Relaxed structures from a DFT study of an O vacancy holding one H in amorphous In-Ga oxide (In:Ga = 2:1)

They can include metastable forms and reference structures, such as a clean host or a free molecule. Learned potentials proposed many of the starting structures, and made any amorphous part.

A periodic cell (Ga24HIn48O107, charge +1), relaxed in r2SCAN:
180
Lattice="13.2038 0 0 0 13.2038 0 0 0 13.2038" pbc="T T T"
In 4.036 5.513 0.013
In 7.214 9.127 0.108
In 2.363 1.435 0.176
In 7.449 5.535 0.166
O 0.247 5.566 0.169
O 12.035 0.459 0.308
In 5.409 2.438 0.387
O 8.853 0.781 0.601
O 10.403 5.79 0.63
Ga 4.669 10.873 0.583
Ga 12.277 2.224 0.732
O 2.876 10.352 0.711
O 5.698 4.412 0.753
In 10.229 7.785 0.848
O 8.388 3.817 0.937
In 12.451 10.181 0.887
In 10.344 12.621 1.189
O 12.171 8.204 1.278
Ga 2.858 8.579 1.255
Ga 1.876 11.816 1.267
O 3.519 2.612 1.471
O 6.169 0.908 1.609
In 0.027 6.503 1.937
O 6.648 6.526 1.952
O 2.604 0.103 2.099
In 10.06 4.35 2.087
O 3.731 5.321 2.09
O 7.282 9.308 2.248
O 11.06 10.892 2.343
O 0.592 11.05 2.343
O 11.888 2.954 2.411
O 1.469 8.039 2.413
O 5.028 11.177 2.375
O 8.594 12.282 2.527
O 4.097 8.387 2.609
In 8.007 1.061 2.73
Ga 5.602 5.184 2.686
Ga 2.772 3.745 2.779
O 9.603 8.208 2.845
In 4.757 13.138 2.902
O 11.137 0.329 3.012
O 11.747 5.496 3.019
Ga 7.892 7.405 2.994
In 9.058 10.338 2.979
O 1.443 5.237 3.2
O 1.374 2.554 3.325
O 9.279 2.599 3.424
O 8.84 5.714 3.423
O 6.645 3.924 3.58
In 3.042 6.778 3.57
Ga 10.974 1.954 3.744
In 5.563 9.532 3.662
In 12.396 12.092 3.656
Ga 2.002 0.911 3.769
In 13.152 4.03 4.133
In 0.905 9.197 4.096
O 6.33 0.647 4.232
O 3.813 3.354 4.326
O 4.847 5.994 4.26
In 10.628 6.484 4.517
O 3.527 0.242 4.604
O 7.067 8.059 4.575
O 0.737 13.166 4.734
In 5.706 2.558 4.847
Ga 8.051 4.514 4.796
O 12.359 8.034 4.83
O 9.768 10.368 4.966
O 6.717 10.95 4.963
O 2.385 10.296 5.069
O 12.711 10.568 5.065
O 11.946 2.514 5.217
O 1.981 7.623 5.192
O 12.17 5.349 5.576
Ga 5.708 6.916 5.585
O 4.797 8.575 5.577
Ga 6.892 12.673 5.627
O 9.597 4.952 5.729
Ga 11.173 9.234 5.653
O 8.515 0.354 5.86
O 7.506 3.008 5.921
In 7.952 9.505 5.931
H 13.115 10.981 5.851
O 9.82 7.88 5.994
O 1.367 4.479 6.063
O 7.129 5.767 6.08
In 2.503 12.164 6.13
In 3.399 4.217 6.193
In 0.475 6.574 6.204
Ga 3.188 9.081 6.321
In 10.109 12.216 6.324
In 12.569 0.68 6.454
O 4.909 2.822 6.839
In 11.067 3.935 6.823
O 4.635 5.783 6.908
Ga 8.39 1.839 7.152
O 5.999 13.08 7.231
O 11.313 10.139 7.255
O 8.564 11.087 7.31
O 3.053 0.538 7.444
In 8.799 6.567 7.369
O 3.367 10.65 7.41
O 0.716 12.258 7.412
O 10.169 2.22 7.568
Ga 4.723 1.146 7.706
O 0.54 1.885 7.668
In 6.254 4.454 7.69
Ga 0.966 3.668 7.802
O 2.699 7.975 7.755
O 7.722 8.474 7.757
O 13.201 7.258 8.077
O 11.297 12.922 8.062
O 12.602 4.429 8.203
O 10.103 5.173 8.308
O 2.641 4.223 8.416
O 7.513 3.049 8.549
In 9.714 9.621 8.536
O 8.344 0.566 8.684
In 3.743 6.34 8.731
In 12.538 11.266 8.695
O 7.441 5.806 8.85
In 7.266 11.942 8.834
In 1.534 0.454 8.952
Ga 1.34 8.151 9.008
O 5.752 10.445 9.082
Ga 3.926 10.706 9.124
O 10.143 7.716 9.217
In 11.787 6.098 9.259
In 10.391 1.112 9.425
Ga 6.786 8.883 9.367
O 4.933 1.676 9.499
O 5.035 4.838 9.615
O 5.256 7.666 9.612
O 0.619 9.726 9.595
In 8.835 4.446 9.824
O 8.262 10.329 9.929
O 3.11 12.308 9.925
O 11.117 10.39 9.998
In 7.146 1.704 10.102
In 3.587 3.32 10.245
O 2.382 7.086 10.208
O 1.825 2.068 10.287
O 0.153 12.39 10.436
Ga 6.356 6.149 10.47
O 9.193 2.53 10.609
O 3.256 9.839 10.619
O 12.114 1.53 10.693
O 7.563 7.816 10.723
O 6.593 12.879 10.682
O 13.064 4.441 10.892
O 12.769 7.059 10.888
In 4.545 0.099 11.047
O 10.187 5.755 10.97
Ga 9.37 7.468 10.953
Ga 0.265 2.674 11.102
In 12.287 9.032 11.093
O 10.158 12.968 11.066
In 1.654 11.095 11.257
O 7.449 4.879 11.386
In 4.141 8.18 11.45
In 9.631 10.943 11.459
In 1.281 5.957 11.623
Ga 11.956 13.079 11.682
O 2.884 4.585 11.793
O 10.33 8.717 12.026
O 3.995 1.845 12.075
O 5.428 6.604 12.106
O 6.927 1.838 12.216
In 11.643 5.087 12.358
O 0.469 9.833 12.443
In 9.018 2.532 12.669
O 11.248 11.372 12.81
O 1.825 12.631 12.82
O 5.263 9.421 12.866
O 8.109 11.025 12.948
O 5.037 12.436 12.941
In 7.146 12.931 12.917
O 0.644 2.491 12.978
O 10.996 3.198 13.053
O 2.872 7.39 13.053
O 8.344 7.453 13.201

A periodic cell (Ga24HIn48O107, charge +1), relaxed in HSE06:
180
Lattice="13.2038 0 0 0 13.2038 0 0 0 13.2038" pbc="T T T"
In 4.039 5.526 0.015
O 8.321 7.483 0.018
O 0.194 5.652 0.117
O 12.016 0.446 0.248
In 2.356 1.447 0.178
In 7.455 5.548 0.169
In 7.209 9.152 0.166
In 5.395 2.447 0.394
O 8.824 0.74 0.573
O 10.365 5.761 0.611
Ga 4.664 10.887 0.594
Ga 12.257 2.196 0.718
O 5.698 4.42 0.743
O 2.879 10.365 0.744
In 10.228 7.757 0.819
O 8.389 3.823 0.924
In 12.433 10.179 0.907
In 10.351 12.615 1.188
O 12.156 8.201 1.258
Ga 2.858 8.595 1.286
Ga 1.865 11.833 1.258
O 3.498 2.635 1.458
O 6.132 0.934 1.638
In 0.021 6.511 1.925
O 6.671 6.526 1.962
O 2.6 0.113 2.099
In 10.033 4.354 2.1
O 3.746 5.323 2.096
O 7.273 9.349 2.284
O 0.566 11.092 2.309
O 11.882 2.972 2.382
O 1.455 8.041 2.431
O 11.059 10.891 2.374
O 5.024 11.19 2.388
O 8.657 12.295 2.577
In 7.981 1.032 2.704
Ga 5.61 5.2 2.693
O 4.077 8.405 2.653
Ga 2.781 3.737 2.795
O 9.586 8.22 2.788
O 11.267 0.355 2.908
In 4.745 13.137 2.925
O 11.74 5.509 2.997
Ga 7.902 7.416 3.009
In 9.08 10.331 2.989
O 1.435 5.213 3.164
O 1.392 2.54 3.36
O 9.286 2.531 3.359
O 8.852 5.722 3.444
O 6.653 3.956 3.604
In 3.045 6.762 3.566
Ga 10.983 1.928 3.707
In 5.56 9.543 3.677
In 12.385 12.073 3.673
Ga 1.985 0.879 3.778
In 13.145 4.002 4.094
O 6.31 0.661 4.247
In 0.906 9.131 4.156
O 3.837 3.374 4.339
O 4.859 6.021 4.256
In 10.649 6.44 4.54
O 3.501 0.194 4.607
O 7.07 8.076 4.584
O 0.734 13.134 4.746
Ga 8.039 4.551 4.832
In 5.726 2.581 4.854
O 12.357 7.997 4.851
O 9.735 10.313 4.983
O 12.698 10.519 5.039
O 6.679 10.967 4.999
O 2.339 10.257 5.142
O 11.933 2.492 5.186
O 1.984 7.556 5.19
O 12.193 5.288 5.546
Ga 5.713 6.926 5.589
O 4.802 8.582 5.607
Ga 6.87 12.693 5.646
O 9.614 4.92 5.722
Ga 11.159 9.197 5.668
H 13.084 10.926 5.83
O 8.491 0.357 5.893
O 7.508 3.023 5.931
In 7.924 9.537 5.944
O 9.843 7.823 5.99
O 1.391 4.462 6.061
O 7.137 5.788 6.103
In 3.41 4.21 6.215
In 0.483 6.517 6.188
In 2.494 12.148 6.156
In 10.119 12.239 6.294
In 12.557 0.647 6.445
Ga 3.205 9.086 6.376
O 4.92 2.825 6.84
In 11.07 3.912 6.818
O 4.639 5.778 6.915
Ga 8.381 1.847 7.161
O 11.332 10.109 7.259
O 8.587 11.104 7.314
O 5.993 13.096 7.254
In 8.813 6.591 7.396
O 3.403 10.665 7.432
O 0.723 12.261 7.439
O 3.057 0.533 7.45
O 0.532 1.868 7.639
O 10.154 2.226 7.583
Ga 4.717 1.158 7.72
In 6.253 4.47 7.71
O 7.724 8.496 7.749
Ga 0.966 3.647 7.782
O 2.679 7.981 7.782
O 13.2 7.229 8.024
O 11.293 12.911 8.078
O 12.604 4.415 8.187
O 10.105 5.163 8.301
O 2.636 4.203 8.41
In 9.729 9.645 8.531
O 7.499 3.059 8.559
O 8.328 0.582 8.703
In 3.772 6.385 8.732
In 12.537 11.263 8.696
In 7.279 11.953 8.834
In 1.534 0.466 8.939
O 7.454 5.805 8.852
Ga 1.286 8.101 9.043
O 5.77 10.463 9.101
In 11.795 6.094 9.225
O 10.126 7.715 9.158
Ga 3.943 10.72 9.152
In 10.376 1.102 9.416
Ga 6.804 8.9 9.367
O 4.917 1.702 9.511
O 5.031 4.863 9.613
O 5.271 7.693 9.625
O 0.631 9.731 9.591
In 8.846 4.445 9.822
O 8.283 10.345 9.922
O 3.117 12.323 9.936
O 11.127 10.377 10.004
In 7.131 1.721 10.103
In 3.571 3.346 10.233
O 2.417 7.079 10.219
O 1.813 2.083 10.268
O 0.154 12.392 10.439
Ga 6.372 6.173 10.474
O 9.173 2.532 10.62
O 12.109 1.544 10.652
O 12.895 7.134 10.718
O 7.592 7.814 10.696
O 3.279 9.868 10.657
O 6.573 12.903 10.667
O 13.051 4.447 10.902
O 10.248 5.77 10.934
Ga 9.393 7.467 10.9
O 10.178 12.945 11.045
In 4.532 0.122 11.057
Ga 0.257 2.677 11.09
In 12.307 9.045 11.101
In 1.652 11.105 11.251
O 7.489 4.926 11.388
In 4.147 8.194 11.47
In 9.641 10.933 11.461
In 1.275 5.946 11.593
Ga 11.96 13.103 11.638
O 2.883 4.595 11.802
O 10.362 8.664 11.996
O 3.985 1.849 12.088
O 5.418 6.607 12.096
O 6.906 1.841 12.217
In 11.616 5.036 12.365
O 0.446 9.882 12.447
In 8.993 2.516 12.679
O 1.859 12.644 12.813
O 5.268 9.424 12.903
O 8.089 11.023 12.919
O 11.185 11.328 12.857
O 5.058 12.429 12.928
In 7.14 12.921 12.858
O 0.628 2.476 12.969
O 10.979 3.158 13.025
O 2.9 7.409 13.085

A periodic cell (Ga24HIn48O107, charge +1), relaxed in r2SCAN:
180
Lattice="13.2038 0 0 0 13.2038 0 0 0 13.2038" pbc="T T T"
In 4.03 5.533 0.043
In 2.336 1.481 0.083
O 8.297 7.476 0.079
In 7.451 5.539 0.221
O 0.221 5.563 0.186
In 7.182 9.146 0.151
O 12.022 0.45 0.319
In 5.394 2.457 0.375
O 8.859 0.774 0.59
O 10.286 5.775 0.617
Ga 4.658 10.893 0.571
Ga 12.255 2.212 0.735
O 2.868 10.392 0.719
O 5.687 4.42 0.785
In 10.208 7.783 0.854
In 12.473 10.175 0.875
O 8.343 3.779 0.983
O 12.159 8.19 1.226
Ga 1.878 11.886 1.236
In 10.347 12.604 1.195
O 3.441 2.727 1.33
Ga 2.838 8.622 1.268
O 6.151 0.941 1.601
In 0.03 6.536 1.944
O 6.612 6.511 2.03
O 2.652 0.155 2.065
In 10.033 4.334 2.107
O 3.737 5.369 2.123
O 7.277 9.297 2.29
O 11.012 10.856 2.268
O 0.574 11.138 2.263
O 11.888 2.918 2.438
O 1.449 8.086 2.439
O 5.062 11.168 2.357
O 8.579 12.287 2.524
O 4.104 8.391 2.603
In 8.012 1.074 2.693
Ga 2.741 3.759 2.711
Ga 5.572 5.155 2.729
O 9.608 8.184 2.872
In 4.785 13.119 2.893
O 11.161 0.272 3.046
O 11.723 5.503 2.975
Ga 7.894 7.39 3.019
In 9.053 10.336 2.968
O 1.434 5.237 3.174
O 1.371 2.55 3.317
O 9.298 2.579 3.426
O 8.843 5.693 3.455
O 6.639 3.937 3.625
In 3.017 6.83 3.558
In 5.551 9.538 3.683
In 12.404 12.014 3.688
Ga 2.057 0.923 3.753
Ga 10.972 1.896 3.766
In 13.121 4.001 4.038
O 6.386 0.619 4.204
O 3.846 3.274 4.184
In 0.875 9.225 4.163
O 4.734 5.898 4.4
In 10.644 6.507 4.518
O 3.575 0.245 4.591
O 7.052 8.02 4.596
O 0.817 13.139 4.725
In 5.718 2.504 4.833
Ga 8.052 4.519 4.839
O 12.361 7.904 4.912
O 12.625 10.454 4.933
O 2.466 10.288 5.024
O 9.734 10.373 4.955
O 6.705 10.929 4.997
O 1.99 7.639 5.209
O 11.929 2.457 5.258
O 12.24 5.271 5.505
Ga 5.72 6.921 5.628
O 4.795 8.562 5.57
Ga 11.249 9.29 5.599
Ga 6.956 12.655 5.593
O 9.616 4.987 5.766
O 8.594 0.322 5.863
O 7.516 2.958 5.893
In 3.559 4.449 5.893
In 7.973 9.465 5.932
O 9.824 7.921 6.014
O 1.533 4.582 6.096
O 7.13 5.738 6.105
In 2.5 12.121 6.106
In 0.48 6.564 6.213
Ga 3.185 9.057 6.322
In 10.15 12.119 6.32
In 12.789 0.639 6.41
O 4.869 2.928 6.784
In 11.138 3.981 6.783
H 10.521 1.507 7.042
O 4.68 5.855 6.994
O 6.158 0.123 7.181
Ga 8.182 1.735 7.161
O 11.259 10.228 7.229
O 8.538 11.079 7.316
O 3.129 0.475 7.424
In 8.85 6.555 7.397
O 3.356 10.625 7.412
O 10.076 2.236 7.501
O 0.78 12.318 7.494
O 0.688 1.932 7.619
Ga 4.728 1.236 7.658
In 6.228 4.476 7.744
Ga 1.101 3.72 7.771
O 2.701 7.959 7.77
O 7.704 8.449 7.765
O 11.31 13.055 7.983
O 12.675 4.404 8.148
O 0 7.223 8.102
O 10.148 5.085 8.338
O 7.485 3.01 8.526
In 9.707 9.594 8.517
O 2.62 4.328 8.619
O 8.38 0.55 8.72
In 12.543 11.29 8.653
In 3.699 6.303 8.789
In 1.615 0.487 8.949
O 7.481 5.786 8.877
In 7.286 11.923 8.854
Ga 1.337 8.154 9.005
O 5.752 10.454 9.065
Ga 3.92 10.697 9.12
O 10.134 7.672 9.161
In 11.842 6.014 9.294
Ga 6.774 8.866 9.371
In 10.359 1.047 9.521
O 4.921 1.699 9.474
O 5.251 7.662 9.642
O 0.61 9.736 9.567
O 5.072 4.84 9.673
In 8.838 4.451 9.862
O 8.261 10.3 9.933
O 3.107 12.309 9.922
O 11.111 10.391 9.961
In 7.113 1.712 10.111
In 3.58 3.337 10.292
O 2.366 7.126 10.254
O 1.808 2.045 10.354
O 0.113 12.373 10.441
Ga 6.361 6.152 10.512
O 9.182 2.523 10.607
O 3.26 9.855 10.628
O 12.069 1.513 10.721
O 7.574 7.795 10.73
O 6.591 12.884 10.668
O 12.999 4.454 10.883
O 12.751 7.064 10.91
Ga 9.383 7.461 10.905
In 4.543 0.096 11.031
O 10.195 5.756 10.971
Ga 0.215 2.681 11.079
In 12.291 9.047 11.074
O 10.127 12.926 11.115
In 1.641 11.101 11.236
O 7.464 4.877 11.435
In 4.122 8.182 11.464
In 9.632 10.888 11.471
In 1.261 5.966 11.64
Ga 11.956 13.021 11.708
O 2.864 4.607 11.834
O 4.019 1.86 12.036
O 10.312 8.704 11.999
O 5.427 6.616 12.142
O 6.922 1.839 12.215
In 11.614 5.098 12.401
O 0.488 9.814 12.425
In 8.99 2.545 12.681
O 11.287 11.357 12.771
O 1.84 12.669 12.775
O 5.247 9.437 12.862
O 5.046 12.449 12.927
In 7.153 12.928 12.912
O 0.593 2.519 12.957
O 8.107 11.02 12.957
O 10.961 3.207 13.097
O 2.858 7.409 13.086

A periodic cell (Ga24HIn48O107, charge +1), relaxed in HSE06:
180
Lattice="13.2038 0 0 0 13.2038 0 0 0 13.2038" pbc="T T T"
In 2.324 1.487 0.086
In 4.023 5.548 0.051
O 0.215 5.603 0.143
O 8.289 7.485 0.108
In 7.407 5.565 0.202
In 7.192 9.158 0.191
O 11.986 0.454 0.285
In 5.371 2.458 0.378
O 8.82 0.752 0.563
O 10.356 5.782 0.626
Ga 4.672 10.909 0.587
Ga 12.225 2.208 0.704
O 5.673 4.419 0.784
In 10.215 7.776 0.84
O 2.887 10.405 0.755
O 8.359 3.84 0.943
In 12.463 10.185 0.875
O 12.156 8.205 1.225
Ga 1.884 11.901 1.228
In 10.343 12.609 1.191
O 3.409 2.754 1.306
Ga 2.846 8.638 1.301
O 6.1 0.997 1.659
In 0.02 6.538 1.914
O 6.624 6.511 2.044
O 2.651 0.167 2.065
In 10.019 4.359 2.103
O 3.746 5.376 2.13
O 0.543 11.196 2.212
O 7.278 9.328 2.311
O 10.997 10.864 2.253
O 11.871 2.937 2.398
O 5.064 11.185 2.376
O 1.443 8.078 2.455
O 8.613 12.291 2.541
In 7.981 1.039 2.674
Ga 2.743 3.751 2.72
Ga 5.571 5.166 2.737
O 4.09 8.408 2.651
O 9.597 8.196 2.834
In 4.773 13.123 2.922
O 11.23 0.284 2.984
O 11.733 5.517 2.978
Ga 7.905 7.396 3.029
In 9.073 10.335 2.978
O 1.429 5.213 3.145
O 9.291 2.527 3.345
O 1.386 2.543 3.354
O 8.868 5.702 3.473
O 6.65 3.978 3.649
In 3.009 6.819 3.556
Ga 10.967 1.886 3.725
In 5.563 9.546 3.694
In 12.402 12.008 3.687
Ga 2.037 0.896 3.761
In 13.104 3.986 3.997
O 6.372 0.619 4.231
O 3.887 3.278 4.171
In 0.864 9.156 4.218
O 4.724 5.908 4.411
In 10.671 6.485 4.545
O 3.545 0.2 4.592
O 7.054 8.029 4.6
O 0.812 13.111 4.731
In 5.761 2.524 4.831
Ga 8.053 4.558 4.866
O 12.588 10.399 4.852
O 12.358 7.873 4.97
O 9.714 10.355 4.964
O 6.691 10.931 5.025
O 2.406 10.256 5.096
O 11.902 2.478 5.208
O 1.989 7.585 5.212
O 12.269 5.232 5.493
Ga 5.717 6.928 5.632
O 4.802 8.569 5.586
Ga 11.234 9.278 5.609
Ga 6.941 12.657 5.623
O 9.63 4.994 5.78
O 8.567 0.318 5.904
O 7.549 2.969 5.884
In 3.588 4.442 5.876
In 7.97 9.481 5.941
O 9.822 7.902 6.006
O 1.582 4.579 6.122
O 7.129 5.754 6.122
In 2.484 12.111 6.127
In 0.494 6.516 6.22
In 10.182 12.15 6.305
In 12.739 0.596 6.397
Ga 3.206 9.067 6.358
O 4.891 2.921 6.772
In 11.147 3.968 6.774
O 4.68 5.842 7.002
H 10.531 1.49 7.07
O 6.12 0.078 7.208
Ga 8.205 1.755 7.164
O 11.278 10.216 7.23
O 8.567 11.089 7.319
O 3.123 0.486 7.418
In 8.862 6.57 7.412
O 3.388 10.641 7.429
O 10.093 2.23 7.51
O 0.772 12.314 7.511
O 0.661 1.915 7.581
Ga 4.726 1.235 7.662
Ga 1.107 3.698 7.763
In 6.225 4.491 7.761
O 2.712 7.965 7.786
O 7.705 8.462 7.76
O 12.681 4.399 8.127
O 0.024 7.194 8.09
O 11.286 13.026 8.068
O 10.156 5.08 8.338
O 7.475 3.018 8.519
In 9.723 9.612 8.509
O 8.354 0.571 8.73
O 2.597 4.329 8.655
In 12.533 11.295 8.672
In 3.702 6.305 8.795
In 7.3 11.927 8.846
In 1.612 0.498 8.919
O 7.494 5.785 8.874
Ga 1.333 8.14 9.011
O 10.125 7.676 9.126
O 5.771 10.461 9.089
Ga 3.94 10.709 9.14
In 11.849 6.007 9.268
Ga 6.789 8.872 9.372
In 10.33 1.029 9.542
O 4.909 1.716 9.477
O 0.615 9.729 9.565
O 5.069 4.851 9.67
O 5.258 7.67 9.662
In 8.846 4.457 9.863
O 8.281 10.309 9.922
O 3.119 12.32 9.926
O 11.123 10.361 9.97
In 7.093 1.731 10.102
O 1.791 2.043 10.323
In 3.565 3.344 10.292
O 2.378 7.124 10.26
Ga 6.364 6.166 10.508
O 0.106 12.357 10.463
O 9.152 2.528 10.615
O 3.275 9.872 10.649
O 6.575 12.902 10.648
O 12.05 1.498 10.709
O 7.593 7.795 10.716
O 12.779 7.068 10.848
O 12.996 4.434 10.877
Ga 9.4 7.462 10.87
In 4.534 0.108 11.04
O 10.213 5.761 10.955
Ga 0.198 2.655 11.064
In 12.313 9.036 11.077
O 10.107 12.902 11.12
In 1.64 11.105 11.23
O 7.473 4.904 11.424
In 4.136 8.198 11.485
In 9.645 10.862 11.468
In 1.254 5.933 11.594
Ga 11.935 13.007 11.695
O 2.877 4.621 11.834
O 4.002 1.858 12.04
O 10.327 8.677 11.986
O 5.43 6.613 12.148
O 6.896 1.842 12.21
In 11.613 5.077 12.383
O 0.476 9.838 12.422
In 8.962 2.548 12.687
O 11.267 11.349 12.778
O 1.886 12.675 12.767
In 7.173 12.913 12.823
O 0.576 2.494 12.94
O 5.267 9.448 12.889
O 8.104 11.009 12.929
O 5.089 12.448 12.921
O 10.943 3.195 13.049
O 2.901 7.438 13.114

A periodic cell (Ga24HIn48O107, charge +1), relaxed in r2SCAN:
180
Lattice="13.2038 0 0 0 13.2038 0 0 0 13.2038" pbc="T T T"
In 2.358 1.454 0.07
In 4.009 5.491 0.059
O 8.322 7.481 0.091
In 7.231 9.172 0.115
O 0.24 5.553 0.16
In 7.415 5.565 0.198
O 11.964 0.473 0.338
In 5.406 2.454 0.373
O 8.874 0.798 0.583
O 10.351 5.81 0.601
Ga 4.688 10.879 0.586
Ga 12.254 2.23 0.724
O 2.892 10.367 0.656
O 5.698 4.416 0.805
In 12.479 10.214 0.812
In 10.235 7.805 0.862
O 8.347 3.822 0.958
Ga 1.96 11.914 1.147
O 3.414 2.873 1.195
In 10.335 12.621 1.221
O 12.173 8.237 1.262
Ga 2.837 8.621 1.276
O 6.13 0.948 1.621
O 2.87 0.15 1.781
In 0.041 6.551 1.901
O 6.607 6.519 2.034
In 10.045 4.341 2.056
O 3.742 5.388 2.142
O 11.015 10.87 2.201
O 0.623 11.185 2.154
O 7.303 9.299 2.271
O 11.839 2.866 2.447
O 5.057 11.177 2.373
O 1.442 8.101 2.453
O 8.536 12.277 2.47
Ga 2.717 3.762 2.647
O 4.091 8.383 2.62
In 7.968 1.051 2.709
Ga 5.569 5.156 2.716
O 11.732 5.5 2.932
O 9.62 8.193 2.894
In 4.649 13.142 2.887
Ga 7.901 7.394 3.004
In 9.068 10.351 2.951
O 1.333 2.569 3.214
O 1.43 5.261 3.155
O 11.045 0.148 3.312
O 9.274 2.552 3.404
O 8.855 5.688 3.434
O 6.628 3.944 3.632
In 2.993 6.831 3.585
In 12.611 12.094 3.585
In 5.552 9.532 3.657
Ga 10.937 1.872 3.79
In 13.097 3.998 3.957
O 6.305 0.583 4.217
O 3.798 3.142 4.154
In 0.807 9.173 4.204
O 4.689 5.83 4.423
Ga 2.086 1.455 4.503
In 10.648 6.492 4.502
O 3.449 0.179 4.609
O 7.016 7.988 4.575
O 0.685 0.057 4.836
In 5.761 2.498 4.839
Ga 8.066 4.518 4.824
O 12.543 10.495 4.828
O 12.308 7.912 4.946
O 9.69 10.438 4.956
O 6.692 10.894 4.984
O 2.368 10.267 5.068
O 1.93 7.611 5.233
O 11.938 2.41 5.265
O 12.231 5.216 5.448
O 4.756 8.522 5.548
Ga 11.195 9.323 5.548
Ga 5.679 6.879 5.629
Ga 6.885 12.628 5.603
O 8.564 0.282 5.809
O 9.619 5.002 5.763
H 1.864 2.173 5.882
O 7.595 2.925 5.852
In 3.561 4.383 5.867
In 7.923 9.409 5.915
O 9.766 7.951 5.986
O 7.11 5.711 6.092
In 2.466 12.108 6.137
O 1.574 4.639 6.181
In 0.435 6.499 6.275
Ga 3.156 9.033 6.317
In 9.958 12.057 6.403
In 12.859 0.846 6.526
O 4.896 2.875 6.767
In 11.123 3.944 6.81
O 4.668 5.799 7.006
Ga 8.418 1.812 7.131
O 11.19 10.255 7.181
O 6.04 13.133 7.2
O 8.426 10.998 7.328
In 8.816 6.532 7.363
O 3.346 10.604 7.412
O 3.084 0.489 7.479
O 0.783 12.369 7.512
O 10.171 2.277 7.596
Ga 4.724 1.18 7.666
O 11.347 13.002 7.654
Ga 1.104 3.771 7.848
In 6.218 4.451 7.767
O 2.734 7.938 7.778
O 7.684 8.409 7.771
O 0.517 2.022 7.978
O 12.725 4.634 8.035
O 13.163 7.367 8.084
O 10.151 5.144 8.319
O 7.515 3.016 8.508
In 9.674 9.56 8.508
O 8.402 0.523 8.627
In 12.545 11.275 8.581
O 2.626 4.303 8.705
In 3.697 6.266 8.806
In 7.236 11.919 8.843
O 7.476 5.783 8.873
In 1.614 0.458 9.05
Ga 1.369 8.179 8.992
O 5.74 10.413 9.097
Ga 3.914 10.656 9.122
O 10.142 7.689 9.198
In 11.809 6.109 9.258
In 10.424 1.127 9.369
Ga 6.763 8.838 9.383
O 4.962 1.67 9.465
O 0.618 9.758 9.538
O 5.088 4.806 9.684
O 5.249 7.623 9.665
In 8.853 4.434 9.825
O 8.256 10.294 9.925
O 11.119 10.384 9.893
O 3.143 12.27 9.937
In 7.173 1.688 10.074
O 2.348 7.114 10.242
In 3.621 3.292 10.328
O 0.105 12.379 10.36
O 1.87 1.985 10.474
Ga 6.362 6.123 10.516
O 9.198 2.513 10.597
O 3.232 9.793 10.607
O 12.082 1.52 10.705
O 6.64 12.884 10.654
O 13.022 4.423 10.847
O 7.568 7.794 10.754
O 12.721 7.04 10.927
Ga 9.374 7.455 10.939
O 10.187 12.925 10.91
In 4.588 0.07 11.022
O 10.18 5.751 10.961
In 12.274 9.034 11.021
Ga 0.249 2.661 11.089
In 1.625 11.075 11.203
O 7.486 4.868 11.426
In 9.648 10.929 11.41
In 4.137 8.164 11.494
In 1.264 5.934 11.6
Ga 11.943 13.038 11.665
O 2.881 4.609 11.808
O 4.071 1.822 12.036
O 10.317 8.727 11.997
O 6.937 1.833 12.2
O 5.436 6.573 12.163
In 11.631 5.111 12.354
O 0.465 9.781 12.376
In 8.982 2.575 12.662
O 11.295 11.413 12.701
O 1.73 12.651 12.677
O 5.283 9.421 12.869
O 8.158 11.043 12.933
O 5.111 12.394 12.888
In 7.174 12.939 12.927
O 0.594 2.498 12.967
O 10.958 3.242 13.11
O 2.87 7.396 13.101
